Relaxed structures from a DFT study of interstitial H in amorphous In-Ga oxide (In:Ga = 3:1)

They can include metastable forms and reference structures, such as a clean host or a free molecule. Learned potentials proposed many of the starting structures, and made any amorphous part.

A periodic cell (Ga18HIn54O108, charge -1), relaxed in r2SCAN:
181
Lattice="13.2832 0 0 0 13.2832 0 0 0 13.2832" pbc="T T T"
O 13.244 0.443 0.121
In 0.733 2.591 0.124
In 10.898 2.131 0.193
O 5.144 2.28 0.218
O 4.012 4.751 0.282
O 12.975 5.259 0.308
O 10.448 11.533 0.271
O 5.715 7.485 0.372
O 13.033 11.117 0.351
In 12.213 7.289 0.814
O 5.249 12.665 0.936
Ga 9.39 12.778 1.17
In 9.484 5.47 1.301
Ga 11.447 10.214 1.32
In 3.815 1.049 1.397
O 2.22 12.914 1.418
O 3.055 8.76 1.467
Ga 8.394 8.905 1.525
O 7.492 1.504 1.626
O 12.289 2.865 1.629
In 6.617 3.394 1.592
O 10.515 0.807 1.757
O 6.823 9.79 1.765
In 2.889 10.94 1.853
O 1.781 3.106 2.018
O 8.659 7.202 2.143
In 5.135 8.478 2.106
In 0.199 12.562 2.089
In 3.243 4.682 2.33
O 11.259 6.02 2.424
O 12.244 8.735 2.357
O 9.786 9.703 2.419
In 12.991 4.703 2.474
O 1.439 5.832 2.501
In 6.385 11.663 2.492
O 8.111 4.544 2.632
O 4.967 3.564 2.812
O 11.801 11.469 2.806
O 8.541 12.338 2.814
O 4.018 6.587 2.942
O 4.584 10.571 2.917
O 1.254 10.94 2.99
In 2.133 7.702 3.05
O 3.365 1.139 3.407
In 11.615 1.861 3.427
In 10.668 7.879 3.646
O 0.021 0.652 3.716
In 7.941 1.015 3.673
In 7.56 6.211 3.771
O 6.225 7.895 3.857
O 6.1 13.161 3.903
In 1.615 2.291 4.023
In 10.055 11.269 3.97
O 9.728 2.125 4.136
In 13.135 10.003 4.077
O 12.912 3.466 4.27
O 0.672 8.095 4.396
O 3.558 8.628 4.501
Ga 4.43 0.221 4.56
Ga 4.623 7.04 4.692
O 8.811 7.756 4.835
Ga 4.409 10.256 4.817
O 7.069 2.535 4.871
In 5.127 3.489 4.896
O 2.981 3.885 4.874
O 5.714 5.553 4.931
O 11.277 9.58 4.902
O 6.274 10.414 4.94
Ga 7.363 8.888 5.217
O 3.703 11.966 5.249
O 11.39 6.72 5.278
O 8.749 10.406 5.446
In 8.98 3.447 5.494
O 8.285 5.343 5.561
O 0.417 11.24 5.747
O 10.969 12.362 5.667
O 8.237 0.23 5.889
O 4.561 1.56 5.865
In 13.055 13.253 5.893
O 1.47 1.442 5.979
In 13.244 7.154 6.076
O 11.759 1.681 6.21
O 3.539 6.693 6.302
In 7.294 11.702 6.275
In 12.429 3.665 6.442
O 0.61 5.214 6.495
In 9.741 6.63 6.571
O 6.466 7.933 6.608
In 2.617 4.872 6.742
O 4.238 9.786 6.729
In 10.5 10.267 6.71
In 6.686 1.581 6.865
Ga 3.026 1.674 6.933
O 10.493 4.468 6.877
In 6.543 5.789 6.9
In 10.062 0.612 6.964
O 5.918 3.721 6.989
Ga 3.072 8.349 7.03
O 1.264 8.634 7.058
Ga 0.632 10.386 7.338
O 5.835 12.805 7.254
O 8.733 2.397 7.372
In 3.886 11.826 7.351
O 10.168 8.401 7.686
O 3.113 3.216 7.942
O 7.423 10.414 7.959
O 12.543 6.913 8.114
O 9.857 11.718 8.094
O 13.061 12.825 8.059
O 3.186 0.355 8.176
O 8.313 5.99 8.172
O 12.262 10.092 8.182
In 5.794 9.156 8.286
O 2.03 11.102 8.284
O 12.973 3.762 8.592
In 9.19 4.068 8.614
O 5.398 5.749 8.729
O 3.727 8.326 8.828
Ga 11.656 8.375 8.778
O 6.125 1.661 8.881
Ga 0.146 5.555 8.97
O 10.709 1 9.134
In 5.453 3.58 9.092
O 2.067 5.436 9.06
O 4.797 11.082 9.19
In 1.46 13.108 9.235
Ga 8.53 11.011 9.271
In 11.579 12.091 9.326
In 5.793 13.009 9.493
O 6.8 8.155 9.805
In 2.073 3.359 9.869
O 7.368 4.242 9.875
Ga 7.196 6.289 9.861
O 7.82 12.613 9.869
In 12.098 2.381 9.974
In 3.856 6.535 9.954
In 3.001 10.204 9.974
O 0.854 1.664 10.06
O 10.312 3.773 10.351
O 11.553 8.443 10.555
H 10.205 12.139 10.586
In 9.229 0.597 10.718
O 4.063 3.483 10.664
O 9.117 10.086 10.738
O 12.993 5.691 10.754
O 2.504 12.272 10.794
O 1.433 9.318 10.927
O 8.596 6.33 11.123
O 12.693 11.708 11.075
O 5.646 6.331 11.24
O 4.278 9.376 11.533
O 5.329 13.267 11.492
In 8.291 4.051 11.728
In 9.803 8.043 11.657
O 8.055 1.914 11.813
O 2.957 6.794 11.783
In 6.213 8.484 11.807
In 12.897 9.601 11.821
In 11.455 4.879 11.928
O 6.572 10.54 11.932
O 12.346 2.927 12.035
O 1.837 3.872 12.018
O 10.807 0.604 12.097
In 1.19 5.894 12.252
Ga 8.35 10.802 12.287
In 4.793 11.464 12.327
Ga 3.705 3.187 12.478
In 2.59 8.714 12.648
Ga 11.915 12.44 12.636
In 1.743 12.785 12.607
O 2.64 1.597 12.931
In 6.63 0.786 12.972
Ga 5.44 5.775 12.98
O 10.548 6.479 12.963
O 8.43 8.995 12.974
O 0.653 7.877 13.057
O 11.313 9.022 13.109
O 2.893 10.949 13.07
O 8.122 12.491 13.117
O 9.826 3.899 13.217
O 6.958 4.7 13.263

A periodic cell (Ga18HIn54O108, charge -1), relaxed in HSE06:
181
Lattice="13.2832 0 0 0 13.2832 0 0 0 13.2832" pbc="T T T"
In 0.734 2.549 0.085
O 13.186 0.417 0.158
In 10.884 2.145 0.183
O 5.169 2.253 0.222
O 4.007 4.756 0.282
O 12.97 5.261 0.292
O 13.164 11.094 0.297
O 5.684 7.488 0.36
O 10.545 11.575 0.351
In 12.228 7.276 0.824
O 5.239 12.638 0.898
Ga 9.401 12.779 1.186
In 3.788 0.955 1.305
In 9.524 5.475 1.323
O 2.191 12.829 1.302
Ga 11.45 10.194 1.361
O 3.053 8.727 1.493
O 7.487 1.506 1.637
O 12.275 2.866 1.597
In 6.596 3.382 1.588
Ga 8.418 8.91 1.554
O 10.457 0.865 1.763
O 6.847 9.771 1.833
In 2.885 10.897 1.877
O 1.68 3.188 2.067
In 5.145 8.468 2.109
In 0.221 12.59 2.123
O 8.697 7.205 2.158
In 3.233 4.687 2.321
In 13.045 4.67 2.446
O 11.295 6.01 2.426
O 12.258 8.723 2.369
O 9.812 9.712 2.441
In 6.382 11.666 2.45
O 1.445 5.861 2.493
O 8.098 4.566 2.598
O 4.973 3.622 2.825
O 11.843 11.459 2.805
O 8.563 12.339 2.832
O 4.594 10.557 2.917
O 4.016 6.584 2.969
O 1.275 10.984 3.034
In 2.151 7.692 3.086
O 3.341 1.1 3.323
In 11.599 1.888 3.388
O 13.276 0.679 3.714
In 7.945 1.013 3.67
In 10.696 7.886 3.662
In 7.571 6.21 3.766
O 6.231 7.875 3.858
O 6.097 13.157 3.857
In 1.616 2.284 4.011
In 10.081 11.281 3.982
In 13.16 10.022 4.098
O 9.74 2.105 4.19
O 12.87 3.466 4.265
O 0.69 8.121 4.41
Ga 4.422 0.228 4.506
O 3.575 8.629 4.552
Ga 4.635 7.03 4.703
O 8.821 7.759 4.833
Ga 4.439 10.264 4.824
O 7.068 2.527 4.869
In 5.13 3.499 4.899
O 2.983 3.856 4.89
O 11.298 9.606 4.905
O 5.725 5.551 4.954
O 6.295 10.405 4.962
Ga 7.372 8.88 5.219
O 3.741 11.973 5.248
O 11.4 6.761 5.302
In 8.96 3.448 5.502
O 8.287 5.347 5.55
O 8.771 10.414 5.454
O 10.973 12.387 5.663
O 4.558 1.553 5.825
O 0.403 11.271 5.764
O 8.23 0.233 5.909
O 1.496 1.411 5.938
In 13.06 13.279 5.92
In 13.258 7.177 6.085
O 11.789 1.686 6.296
O 3.525 6.679 6.296
In 7.311 11.697 6.279
In 12.398 3.698 6.416
O 0.6 5.229 6.456
In 9.735 6.638 6.561
O 6.478 7.931 6.614
In 2.592 4.865 6.725
O 4.258 9.807 6.742
In 10.512 10.271 6.712
In 10.066 0.631 6.944
In 6.685 1.582 6.855
Ga 3.032 1.677 6.911
O 10.473 4.488 6.862
In 6.547 5.784 6.908
O 5.928 3.713 6.995
Ga 3.082 8.363 6.979
O 1.279 8.675 7.037
In 3.906 11.843 7.349
O 5.855 12.806 7.258
O 8.741 2.41 7.375
Ga 0.639 10.42 7.351
O 10.189 8.4 7.674
O 3.095 3.219 7.916
O 7.428 10.437 7.974
O 12.593 6.956 8.13
O 9.887 11.718 8.095
O 13.117 12.806 8.098
O 3.189 0.361 8.161
O 8.311 5.99 8.166
O 12.272 10.101 8.192
In 5.802 9.171 8.27
O 2.054 11.116 8.287
O 12.904 3.808 8.553
In 9.197 4.083 8.612
O 5.403 5.733 8.734
O 3.72 8.314 8.789
Ga 11.66 8.388 8.781
O 6.138 1.66 8.866
Ga 0.136 5.558 8.976
O 10.722 1.013 9.146
In 5.484 3.575 9.105
O 2.052 5.42 9.057
O 4.799 11.098 9.195
Ga 8.564 11.028 9.267
In 11.615 12.112 9.332
In 1.514 13.126 9.282
In 5.836 13.007 9.476
O 6.755 8.15 9.798
In 12.113 2.417 9.932
In 2.12 3.365 9.87
O 7.383 4.253 9.883
Ga 7.193 6.296 9.863
In 3.849 6.54 9.924
In 2.993 10.157 9.925
O 7.855 12.621 9.889
O 0.864 1.709 9.977
O 10.304 3.786 10.344
O 11.5 8.491 10.555
H 10.276 12.095 10.584
In 9.239 0.638 10.685
O 4.089 3.463 10.668
O 12.951 5.708 10.746
O 9.036 10.092 10.757
O 2.51 12.242 10.858
O 1.413 9.388 10.962
O 8.58 6.358 11.128
O 12.746 11.777 11.123
O 5.621 6.33 11.237
O 4.223 9.339 11.462
O 5.385 13.249 11.47
In 8.277 4.047 11.739
O 2.916 6.791 11.731
In 9.781 8.048 11.685
O 8.05 1.912 11.806
In 6.12 8.465 11.775
In 12.872 9.568 11.829
In 11.45 4.872 11.933
O 12.332 2.906 12.011
O 1.81 3.888 11.968
O 6.469 10.486 12.049
O 10.722 0.602 12.128
In 1.166 5.881 12.218
Ga 8.243 10.778 12.289
In 4.707 11.494 12.258
Ga 3.714 3.195 12.495
In 2.582 8.677 12.646
In 1.462 12.337 12.603
Ga 11.869 12.483 12.645
In 6.645 0.775 12.975
O 2.644 1.717 13.006
Ga 5.439 5.769 12.977
O 10.558 6.487 12.965
O 0.641 7.857 13.029
O 8.466 9.025 13.014
O 11.331 9.032 13.141
O 2.932 10.821 13.105
O 9.822 3.917 13.209
O 6.928 4.673 13.248
O 8.12 12.439 13.163

A periodic cell (Ga18HIn54O108, charge -1), relaxed in r2SCAN:
181
Lattice="13.2832 0 0 0 13.2832 0 0 0 13.2832" pbc="T T T"
O 6.993 4.742 0.041
O 13.149 0.411 0.082
In 0.746 2.613 0.136
In 10.983 2.118 0.155
O 5.078 2.316 0.226
O 10.237 11.464 0.189
O 4.004 4.769 0.291
O 12.972 5.227 0.328
O 12.9 11.087 0.257
O 5.665 7.493 0.392
In 12.186 7.263 0.814
O 5.172 12.708 0.897
Ga 9.258 12.893 0.986
In 9.464 5.428 1.276
Ga 11.378 10.191 1.258
O 2.133 12.989 1.442
In 3.67 1.204 1.455
O 2.99 8.768 1.507
Ga 8.286 8.825 1.485
O 10.369 0.883 1.639
O 7.442 1.44 1.629
In 6.662 3.361 1.598
O 12.355 2.797 1.678
O 6.732 9.726 1.758
In 2.825 10.999 1.89
O 2.016 2.903 1.968
O 8.559 7.123 2.1
In 5.058 8.457 2.143
In 0.081 12.664 2.087
O 12.217 8.749 2.325
In 3.269 4.63 2.36
O 11.212 6.03 2.422
O 9.719 9.602 2.352
In 6.27 11.65 2.392
O 8.327 12.183 2.447
In 12.889 4.685 2.529
O 1.42 5.715 2.561
O 8.187 4.449 2.685
O 11.7 11.484 2.683
O 5.009 3.505 2.81
O 4.521 10.601 2.94
O 1.135 11.03 2.928
O 4.004 6.533 2.951
In 2.109 7.625 3.053
O 3.403 1.056 3.491
In 7.994 0.824 3.62
In 11.38 1.851 3.61
In 10.65 7.937 3.628
In 9.872 11.301 3.716
O 13.205 0.689 3.779
In 7.6 6.168 3.788
O 6.227 7.839 3.85
In 1.609 2.264 4.035
In 13.091 10.04 4.036
O 6.197 13.004 4.032
O 9.964 0.218 4.171
O 13 3.468 4.307
O 0.665 8.145 4.369
O 3.6 8.584 4.443
Ga 4.508 0.162 4.615
Ga 4.652 6.988 4.693
O 7.232 2.429 4.777
O 8.802 7.783 4.844
O 11.205 9.728 4.807
Ga 4.393 10.219 4.839
In 5.209 3.426 4.877
O 3.047 3.847 4.855
O 5.773 5.501 4.912
O 6.25 10.347 4.994
In 9.196 3.422 5.066
O 11.432 6.82 5.233
Ga 7.303 8.836 5.208
O 3.706 11.93 5.284
H 10.655 12.867 5.304
O 8.755 10.552 5.366
O 8.4 5.271 5.548
O 0.444 11.267 5.717
O 4.68 1.54 5.881
In 13.182 0.046 5.957
O 1.584 1.421 5.999
In 0.005 7.166 6.061
O 11.133 12.451 6.111
O 8.271 0.211 6.333
O 11.803 1.758 6.29
O 3.58 6.652 6.29
In 7.251 11.707 6.287
In 12.448 3.746 6.457
O 0.666 5.243 6.505
In 9.8 6.631 6.554
O 6.438 7.883 6.612
In 2.659 4.829 6.714
O 4.233 9.732 6.748
In 10.44 10.273 6.654
Ga 3.146 1.658 6.947
In 6.837 1.66 6.893
In 6.615 5.742 6.883
O 5.963 3.695 6.961
O 1.336 8.616 7.016
O 10.725 4.746 7.12
Ga 3.122 8.275 7.076
In 10.083 0.837 7.179
O 8.872 2.624 7.232
Ga 0.713 10.354 7.261
O 5.782 12.765 7.284
In 3.895 11.775 7.379
O 10.213 8.415 7.637
O 3.174 3.209 7.946
O 7.441 10.367 7.948
O 12.652 6.975 8.118
O 12.344 10.089 8.104
O 13.166 12.964 8.086
O 3.284 0.359 8.22
O 8.312 6.076 8.159
In 5.803 9.122 8.302
O 2.041 11.101 8.287
O 9.925 11.526 8.264
O 13.119 3.737 8.648
In 9.266 4.192 8.575
O 5.435 5.748 8.725
Ga 11.692 8.402 8.736
O 6.244 1.678 8.9
O 3.746 8.279 8.871
Ga 0.177 5.577 8.977
In 5.49 3.577 9.096
O 2.102 5.446 9.067
O 4.806 11.029 9.225
In 11.69 12.015 9.151
O 10.688 0.851 9.266
Ga 8.504 10.943 9.301
In 1.555 13.15 9.256
In 5.812 13.007 9.446
In 2.044 3.374 9.842
O 7.41 4.272 9.835
Ga 7.194 6.312 9.845
O 7.87 12.614 9.816
O 6.837 8.196 9.86
In 12.12 2.339 9.969
In 3.873 6.472 9.992
In 2.993 10.159 9.975
O 0.88 1.647 10.13
O 10.362 3.723 10.319
O 11.528 8.42 10.511
O 4.059 3.539 10.643
In 9.049 0.664 10.826
O 12.999 5.709 10.76
O 9.249 10.234 10.802
O 2.433 12.205 10.831
O 1.411 9.327 10.951
O 12.39 11.596 10.999
O 8.621 6.312 11.092
O 5.669 6.328 11.261
O 5.268 13.264 11.42
O 4.275 9.409 11.579
In 8.279 4.115 11.718
In 9.805 8.025 11.652
O 7.887 2.031 11.817
O 2.948 6.826 11.801
In 12.846 9.562 11.797
In 11.46 4.859 11.9
In 6.224 8.52 11.863
O 10.738 0.542 12.018
O 12.373 2.905 12.026
O 1.837 3.896 12.019
O 6.604 10.583 12.035
In 1.187 5.908 12.27
Ga 8.415 10.836 12.339
In 4.762 11.469 12.303
Ga 3.683 3.224 12.453
Ga 11.811 12.382 12.593
In 1.74 12.83 12.636
In 2.566 8.74 12.682
O 8.146 12.706 12.786
In 6.489 0.817 12.946
O 2.604 1.587 12.85
O 8.374 8.938 12.93
Ga 5.443 5.784 13.01
O 10.543 6.443 12.95
O 0.625 7.872 13.07
O 11.258 8.971 13.083
O 2.862 10.973 13.118
O 9.843 3.869 13.179

A periodic cell (Ga18HIn54O108, charge -1), relaxed in HSE06:
181
Lattice="13.2832 0 0 0 13.2832 0 0 0 13.2832" pbc="T T T"
O 13.141 0.392 0.111
In 0.733 2.594 0.126
In 10.96 2.134 0.161
O 5.04 2.281 0.213
O 12.957 11.072 0.235
O 10.322 11.493 0.222
O 3.981 4.745 0.279
O 12.974 5.224 0.321
O 5.639 7.48 0.388
In 12.199 7.266 0.818
O 5.182 12.696 0.879
Ga 9.294 12.873 0.963
In 9.512 5.445 1.299
Ga 11.412 10.2 1.266
In 3.658 1.164 1.433
O 2.998 8.751 1.504
Ga 8.315 8.845 1.519
O 2.135 12.955 1.452
O 7.383 1.47 1.606
In 6.63 3.382 1.571
O 10.273 0.954 1.652
O 12.348 2.794 1.661
O 6.744 9.702 1.818
In 2.825 10.966 1.899
O 2.001 2.896 1.97
In 5.061 8.446 2.149
In 0.104 12.661 2.121
O 8.65 7.155 2.157
In 3.265 4.612 2.345
O 12.213 8.746 2.332
O 11.253 6.019 2.418
O 9.74 9.642 2.372
In 6.284 11.649 2.367
O 8.336 12.198 2.423
In 12.907 4.67 2.517
O 8.152 4.495 2.618
O 1.429 5.701 2.553
O 11.723 11.5 2.686
O 5.022 3.545 2.817
O 4.534 10.611 2.932
O 1.143 11.015 2.936
O 3.995 6.51 2.954
In 2.122 7.604 3.048
In 7.995 0.851 3.544
O 3.431 1.058 3.466
In 11.364 1.862 3.602
In 10.639 7.975 3.632
In 9.889 11.349 3.711
O 13.184 0.701 3.779
In 7.614 6.158 3.788
O 6.229 7.794 3.843
In 1.611 2.258 4.021
In 13.11 10.032 4.05
O 6.223 13.001 4.006
O 9.932 0.251 4.191
O 12.998 3.465 4.294
O 0.692 8.142 4.361
O 3.648 8.581 4.408
Ga 4.534 0.162 4.593
Ga 4.644 6.958 4.688
O 7.261 2.41 4.782
O 11.23 9.748 4.812
Ga 4.422 10.22 4.833
In 5.224 3.417 4.874
O 3.058 3.82 4.851
O 5.775 5.487 4.934
O 8.786 7.816 4.88
O 6.279 10.329 5.023
In 9.211 3.416 5.113
O 11.424 6.867 5.228
Ga 7.244 8.781 5.22
O 3.747 11.93 5.278
H 10.651 12.885 5.349
O 8.813 10.653 5.369
O 8.409 5.279 5.533
O 0.437 11.286 5.718
O 4.697 1.535 5.866
In 13.185 0.065 5.968
O 1.604 1.395 5.957
In 0 7.18 6.052
O 11.142 12.496 6.143
O 11.834 1.786 6.347
O 3.545 6.649 6.269
In 7.285 11.713 6.3
In 12.434 3.78 6.444
O 8.291 0.212 6.492
O 0.659 5.256 6.453
In 9.795 6.653 6.542
O 6.393 7.856 6.629
In 10.452 10.282 6.647
In 2.635 4.821 6.668
O 4.227 9.73 6.737
Ga 3.152 1.661 6.917
In 6.858 1.671 6.901
In 6.611 5.724 6.894
O 5.978 3.681 6.969
O 1.336 8.635 6.982
O 10.719 4.785 7.109
Ga 3.116 8.277 7.061
In 10.11 0.887 7.207
O 8.895 2.667 7.247
Ga 0.722 10.371 7.256
O 5.79 12.738 7.287
In 3.902 11.775 7.371
O 10.238 8.42 7.623
O 3.136 3.217 7.904
O 7.442 10.359 7.951
O 12.685 6.995 8.123
O 12.366 10.09 8.106
O 13.199 12.948 8.092
O 3.273 0.357 8.185
O 8.299 6.08 8.156
In 5.788 9.137 8.296
O 2.056 11.101 8.282
O 9.967 11.479 8.297
O 13.079 3.778 8.625
In 9.284 4.232 8.584
O 5.422 5.716 8.732
Ga 11.702 8.412 8.736
O 6.234 1.668 8.89
O 3.728 8.276 8.853
Ga 0.168 5.589 8.999
In 5.515 3.568 9.113
O 2.087 5.436 9.084
In 11.723 12.015 9.142
O 4.794 11.026 9.222
O 10.708 0.869 9.289
Ga 8.523 10.927 9.293
In 1.577 13.177 9.258
In 5.848 12.989 9.431
In 2.067 3.382 9.823
O 7.421 4.28 9.848
O 7.893 12.589 9.846
Ga 7.187 6.318 9.851
O 6.777 8.187 9.856
In 12.128 2.383 9.952
In 3.856 6.483 9.968
In 2.971 10.161 9.967
O 0.879 1.688 10.065
O 10.375 3.761 10.312
O 11.505 8.442 10.509
O 4.057 3.479 10.633
In 9.071 0.648 10.831
O 12.991 5.709 10.776
O 9.178 10.186 10.814
O 2.39 12.21 10.845
O 1.397 9.346 10.965
O 12.355 11.599 11.005
O 8.602 6.338 11.105
O 5.632 6.332 11.252
O 5.305 13.229 11.403
O 4.227 9.405 11.56
In 8.269 4.109 11.727
In 9.8 8.035 11.675
O 7.903 2.008 11.812
O 2.928 6.82 11.776
In 6.147 8.491 11.846
In 12.833 9.57 11.793
In 11.464 4.861 11.915
O 12.355 2.892 12.023
O 1.83 3.875 12.012
O 10.706 0.537 12.072
O 6.532 10.523 12.094
In 1.188 5.888 12.268
Ga 8.33 10.802 12.322
In 4.732 11.472 12.295
Ga 3.66 3.189 12.445
Ga 11.824 12.381 12.61
In 2.546 8.727 12.675
In 1.701 12.774 12.665
O 8.136 12.646 12.804
In 6.491 0.808 12.939
O 2.564 1.556 12.857
Ga 5.402 5.775 12.992
O 10.552 6.449 12.956
O 8.395 8.96 12.972
O 0.634 7.846 13.074
O 11.278 8.972 13.093
O 2.87 10.963 13.132
O 9.834 3.891 13.177
O 6.927 4.705 13.27
